Relaxed surfaces of Mn3WO6 (R-3)

Miller indices refer to the conventional cell with roughly a = 8.9 Å, c = 10.5 Å. A slab's termination, or an adsorbate's site, needn't be the most stable one. Unless it was free, the lattice is the bulk crystal's, which may come from another functional.

A (01-12) slab with O added as an adsorbate (Mn12O25W4, net moment 22 μB), relaxed in r2SCAN+U with the first 13 atoms held:
41
Lattice="6.2148 0 0 0.0044 8.8773 0 0 0 22.4001" pbc="T T F"
O 6.043 7.788 6.216
O 3.315 3.409 6.266
Mn 4.397 6.698 6.472
Mn 5.405 3.497 6.651
O 5.334 1.528 6.757
O 2.492 6.043 6.753
Mn 3.261 1.445 7.163
O 0.939 3.842 7.624
W 2.691 4.471 7.705
O 4 8.347 7.674
W 5.947 8.871 7.674
O 1.476 0.672 7.815
O 4.665 5.081 7.761
O 3.205 2.847 8.835
O 0.243 7.443 8.912
Mn 2.402 7.643 8.855
Mn 6.149 5.304 9.22
O 2.348 5.438 9.332
O 5.494 0.969 9.378
Mn 1.025 2.188 9.6
Mn 4.074 2.028 10.325
O 5.858 3.475 10.495
Mn 5.433 8.062 10.73
O 3.191 7.99 10.774
O 5.179 5.92 10.958
O 2.334 1.692 11.111
Mn 3.068 5.862 11.25
O 4.567 1.024 11.785
O 1.317 4.961 12.129
W 5.53 4.398 12.235
O 0.665 8.289 12.25
O 3.779 3.951 12.289
W 2.983 0.036 12.574
Mn 2.031 3.037 12.745
Mn 0.94 6.61 13.017
O 2.701 7.071 13.089
O 6.181 2.981 13.221
Mn 6.007 0.921 13.361
O 5.56 5.735 13.509
O 1.958 1.156 13.619
O 4.273 8.809 13.819

A (01-12) slab with O added as an adsorbate (Mn12O25W4, net moment 20 μB), relaxed in r2SCAN+U with the first 13 atoms held:
41
Lattice="6.2148 0 0 0.0044 8.8773 0 0 0 22.4001" pbc="T T F"
O 6.043 7.788 6.216
O 3.315 3.409 6.266
Mn 4.397 6.698 6.472
Mn 5.405 3.497 6.651
O 5.334 1.528 6.757
O 2.492 6.043 6.753
Mn 3.261 1.445 7.163
O 0.939 3.842 7.624
W 2.691 4.471 7.705
O 4 8.347 7.674
W 5.947 8.871 7.674
O 1.476 0.672 7.815
O 4.665 5.081 7.761
Mn 2.385 7.542 8.739
O 3.175 2.873 8.79
O 0.239 7.359 8.846
Mn 6.176 5.266 9.209
O 2.364 5.417 9.361
O 5.569 0.872 9.459
Mn 1.213 2.083 9.591
Mn 4.348 2.272 10.327
O 6.164 3.52 10.452
O 3.299 7.864 10.627
Mn 5.468 7.961 10.671
O 2.515 1.554 11.11
O 5.229 5.831 11.09
Mn 3.068 5.737 11.304
O 0.888 8.385 11.778
O 3.895 3.77 12.102
W 2.736 8.775 12.239
W 5.673 4.303 12.256
O 1.383 4.975 12.365
O 4.478 0.378 12.665
Mn 2.146 2.9 12.741
O 6.21 2.648 12.98
O 2.674 7.167 13.188
Mn 0.043 0.669 13.438
Mn 0.875 6.547 13.489
O 1.962 1.021 13.619
O 5.581 5.373 13.724
O 0.154 7.981 14.322
